Relaxed surfaces of TmZr2Pd9 (P4/mmm)

Miller indices refer to the conventional cell with roughly a = 4.1 Å, c = 12.2 Å. A slab's termination, or an adsorbate's site, needn't be the most stable one. Unless it was free, the lattice is the bulk crystal's, which may come from another functional.

A (113) slab (36 Pd, 4 Tm and 8 Zr atoms), relaxed in RPBE:
48
Lattice="5.7639 0 0 2.882 15.0125 0 0 0 22.4614" pbc="T T F"
Pd 2.882 0.06 7.726
Pd 1.426 2.539 7.732
Pd 4.338 2.539 7.732
Pd 5.764 4.977 7.699
Pd 1.452 7.449 7.682
Pd 4.312 7.449 7.682
Tm 5.764 10.043 7.687
Pd 2.882 10.064 7.696
Pd 4.315 12.634 7.698
Pd 7.213 12.634 7.698
Zr 5.764 0.057 7.894
Zr 2.882 5.026 7.894
Zr 5.764 3.381 9.949
Zr 5.764 13.373 9.892
Tm 2.882 8.375 9.956
Pd 5.764 8.383 10.023
Pd 1.447 0.874 10.084
Pd 4.317 0.874 10.084
Pd 2.882 3.343 10.085
Pd 1.436 5.815 10.06
Pd 4.327 5.815 10.061
Pd 4.327 10.942 10.055
Pd 7.201 10.942 10.055
Pd 2.882 13.403 10.071
Pd 5.764 1.684 12.39
Pd 1.445 4.145 12.406
Pd 4.319 4.145 12.406
Pd 2.882 6.704 12.438
Pd 4.318 9.272 12.401
Pd 7.21 9.272 12.401
Pd 5.764 11.744 12.376
Pd 4.329 14.213 12.377
Pd 7.199 14.213 12.377
Tm 5.764 6.713 12.505
Zr 2.882 11.706 12.513
Zr 2.882 1.715 12.569
Zr 5.763 0.018 14.568
Zr 5.764 10.061 14.567
Pd 2.882 0.015 14.736
Pd 4.308 12.548 14.73
Pd 7.22 12.548 14.73
Pd 1.433 2.453 14.764
Pd 4.331 2.453 14.764
Tm 2.882 5.044 14.774
Pd 5.764 5.023 14.765
Pd 4.334 7.638 14.779
Pd 7.194 7.638 14.779
Pd 2.882 10.11 14.762

A (113) slab with H added as an adsorbate (1 H, 36 Pd, 4 Tm and 8 Zr atoms), relaxed in RPBE with the first 24 atoms held:
49
Lattice="5.7639 0 0 2.882 15.0125 0 0 0 22.4614" pbc="T T F"
Pd 5.764 4.977 6.449
Pd 1.452 7.449 6.432
Pd 4.312 7.449 6.432
Tm 5.764 10.043 6.437
Pd 2.882 10.064 6.446
Pd 4.315 12.634 6.448
Pd 7.213 12.634 6.448
Pd 2.882 0.06 6.476
Pd 1.426 2.539 6.482
Pd 4.338 2.539 6.482
Zr 5.764 0.057 6.644
Zr 2.882 5.026 6.644
Zr 5.764 13.373 8.642
Zr 5.764 3.381 8.699
Tm 2.882 8.375 8.706
Pd 1.447 0.874 8.834
Pd 4.317 0.874 8.834
Pd 2.882 3.343 8.835
Pd 1.436 5.815 8.81
Pd 4.327 5.815 8.811
Pd 5.764 8.383 8.773
Pd 4.327 10.942 8.805
Pd 7.201 10.942 8.805
Pd 2.882 13.403 8.821
Pd 5.766 1.683 11.138
Pd 5.766 11.747 11.122
Pd 4.33 14.216 11.128
Pd 7.201 14.216 11.128
Pd 1.444 4.153 11.158
Pd 4.324 4.152 11.158
Pd 2.884 6.712 11.19
Pd 4.324 9.27 11.154
Pd 7.208 9.271 11.154
Zr 2.885 1.725 11.313
Tm 5.766 6.718 11.252
Zr 2.884 11.706 11.258
Zr 5.765 0.022 13.314
Zr 5.765 10.077 13.317
Pd 2.884 0.018 13.483
Pd 1.434 2.461 13.507
Pd 4.334 2.462 13.507
Tm 2.883 5.044 13.511
Pd 2.884 10.101 13.497
Pd 4.312 12.546 13.477
Pd 7.219 12.545 13.477
Pd 5.765 5.055 13.565
Pd 4.347 7.631 13.571
Pd 7.184 7.631 13.572
H 5.766 6.727 14.398

A (113) slab with H added as an adsorbate (1 H, 36 Pd, 4 Tm and 8 Zr atoms), relaxed in RPBE with the first 24 atoms held:
49
Lattice="5.7639 0 0 2.882 15.0125 0 0 0 22.4614" pbc="T T F"
Pd 5.764 4.977 6.449
Pd 1.452 7.449 6.432
Pd 4.312 7.449 6.432
Tm 5.764 10.043 6.437
Pd 2.882 10.064 6.446
Pd 4.315 12.634 6.448
Pd 7.213 12.634 6.448
Pd 2.882 0.06 6.476
Pd 1.426 2.539 6.482
Pd 4.338 2.539 6.482
Zr 5.764 0.057 6.644
Zr 2.882 5.026 6.644
Zr 5.764 13.373 8.642
Zr 5.764 3.381 8.699
Tm 2.882 8.375 8.706
Pd 1.447 0.874 8.834
Pd 4.317 0.874 8.834
Pd 2.882 3.343 8.835
Pd 1.436 5.815 8.81
Pd 4.327 5.815 8.811
Pd 5.764 8.383 8.773
Pd 4.327 10.942 8.805
Pd 7.201 10.942 8.805
Pd 2.882 13.403 8.821
Pd 5.767 1.679 11.138
Pd 5.766 11.748 11.115
Pd 4.331 14.211 11.126
Pd 7.202 14.211 11.127
Pd 1.448 4.146 11.156
Pd 4.321 4.145 11.156
Pd 2.884 6.703 11.21
Pd 4.323 9.271 11.151
Pd 7.209 9.272 11.15
Zr 2.885 1.719 11.311
Tm 5.766 6.716 11.258
Zr 2.885 11.709 11.251
Zr 5.765 0.014 13.315
Zr 5.765 10.074 13.317
Pd 2.884 0.005 13.483
Pd 1.435 2.441 13.51
Pd 4.334 2.442 13.51
Tm 2.884 5.027 13.537
Pd 5.765 5.007 13.51
Pd 4.324 7.612 13.547
Pd 7.208 7.612 13.547
Pd 2.883 10.112 13.495
Pd 4.312 12.54 13.481
Pd 7.22 12.54 13.48
H 5.765 8.044 14.531

A (113) slab with H added as an adsorbate (1 H, 36 Pd, 4 Tm and 8 Zr atoms), relaxed in RPBE with the first 24 atoms held:
49
Lattice="5.7639 0 0 2.882 15.0125 0 0 0 22.4614" pbc="T T F"
Pd 5.764 4.977 6.449
Pd 1.452 7.449 6.432
Pd 4.312 7.449 6.432
Tm 5.764 10.043 6.437
Pd 2.882 10.064 6.446
Pd 4.315 12.634 6.448
Pd 7.213 12.634 6.448
Pd 2.882 0.06 6.476
Pd 1.426 2.539 6.482
Pd 4.338 2.539 6.482
Zr 5.764 0.057 6.644
Zr 2.882 5.026 6.644
Zr 5.764 13.373 8.642
Zr 5.764 3.381 8.699
Tm 2.882 8.375 8.706
Pd 1.447 0.874 8.834
Pd 4.317 0.874 8.834
Pd 2.882 3.343 8.835
Pd 1.436 5.815 8.81
Pd 4.327 5.815 8.811
Pd 5.764 8.383 8.773
Pd 4.327 10.942 8.805
Pd 7.201 10.942 8.805
Pd 2.882 13.403 8.821
Pd 5.765 11.748 11.124
Pd 4.335 14.224 11.131
Pd 7.197 14.224 11.131
Pd 5.765 1.69 11.155
Pd 1.449 4.146 11.16
Pd 4.318 4.146 11.16
Pd 2.883 6.709 11.184
Pd 4.32 9.278 11.151
Pd 7.211 9.278 11.151
Zr 2.884 1.723 11.284
Tm 5.766 6.719 11.251
Zr 2.883 11.717 11.258
Zr 5.764 10.057 13.316
Zr 2.884 14.998 13.302
Pd 2.883 0.033 13.512
Pd 1.441 2.455 13.534
Pd 4.327 2.455 13.534
Pd 5.765 5.029 13.514
Tm 2.883 5.079 13.517
Pd 4.335 7.644 13.53
Pd 7.195 7.645 13.53
Pd 2.883 10.119 13.508
Pd 4.31 12.559 13.478
Pd 7.221 12.559 13.478
H 2.885 1.687 14.432

A (113) slab with CO added as an adsorbate (1 C, 1 O, 36 Pd, 4 Tm and 8 Zr atoms), relaxed in RPBE with the first 24 atoms held:
50
Lattice="5.7639 0 0 2.882 15.0125 0 0 0 22.4614" pbc="T T F"
Pd 5.764 4.977 6.449
Pd 1.452 7.449 6.432
Pd 4.312 7.449 6.432
Tm 5.764 10.043 6.437
Pd 2.882 10.064 6.446
Pd 4.315 12.634 6.448
Pd 7.213 12.634 6.448
Pd 2.882 0.06 6.476
Pd 1.426 2.539 6.482
Pd 4.338 2.539 6.482
Zr 5.764 0.057 6.644
Zr 2.882 5.026 6.644
Zr 5.764 13.373 8.642
Zr 5.764 3.381 8.699
Tm 2.882 8.375 8.706
Pd 1.447 0.874 8.834
Pd 4.317 0.874 8.834
Pd 2.882 3.343 8.835
Pd 1.436 5.815 8.81
Pd 4.327 5.815 8.811
Pd 5.764 8.383 8.773
Pd 4.327 10.942 8.805
Pd 7.201 10.942 8.805
Pd 2.882 13.403 8.821
Pd 5.765 1.685 11.137
Pd 5.765 11.747 11.119
Pd 4.329 14.215 11.127
Pd 7.202 14.216 11.127
Pd 1.441 4.16 11.162
Pd 4.326 4.159 11.162
Pd 2.883 6.709 11.201
Tm 5.765 6.722 11.211
Pd 4.328 9.263 11.167
Pd 7.203 9.263 11.166
Zr 2.883 1.718 11.311
Zr 2.884 11.702 11.257
Zr 5.764 0.015 13.315
Zr 5.766 10.151 13.311
Pd 2.883 0.022 13.483
Pd 1.432 2.457 13.515
Pd 4.332 2.459 13.515
Tm 2.883 4.974 13.492
Pd 2.882 10.087 13.513
Pd 4.306 12.544 13.478
Pd 7.224 12.544 13.478
Pd 5.765 5.067 13.575
Pd 4.352 7.602 13.594
Pd 7.179 7.599 13.594
C 5.764 6.75 14.92
O 5.764 6.714 16.111
